Relaxed structures: CuGa2 with Zn on 1 of 7 Cu sites and Pb on 3 of 14 Ga sites

The cell and atoms relaxed within their starting symmetry. The learned potential PET-MAD chose the sites of any additives.

The crystal (Cu6Ga11Pb3Zn), relaxed in r2SCAN:
21
Lattice="6.3053 0.0067 -0.3405 1.267 7.0643 -0.3739 2.1437 1.858 8.3524" pbc="T T T"
Pb 7.215 4.891 -0.093
Pb 4.451 1.438 0.228
Zn 4.763 5.975 1.177
Pb 1.383 0.863 1.696
Ga 3.996 3.72 1.955
Cu 2.268 5.47 2.684
Ga 6.688 7.092 2.744
Ga 1.608 3.19 3.286
Cu 6.038 4.788 3.385
Ga 5.474 2.398 3.894
Ga 4.232 6.502 3.859
Cu 3.674 4.144 4.499
Ga 7.976 5.724 4.844
Ga 2.853 1.76 5.111
Cu 7.209 3.413 5.585
Ga 7.976 8.086 5.725
Ga 5.439 5.169 6.074
Cu 4.81 2.701 6.383
Ga 3.017 4.343 7.061
Ga 5.735 7.49 7.097
Cu 2.503 1.991 7.536
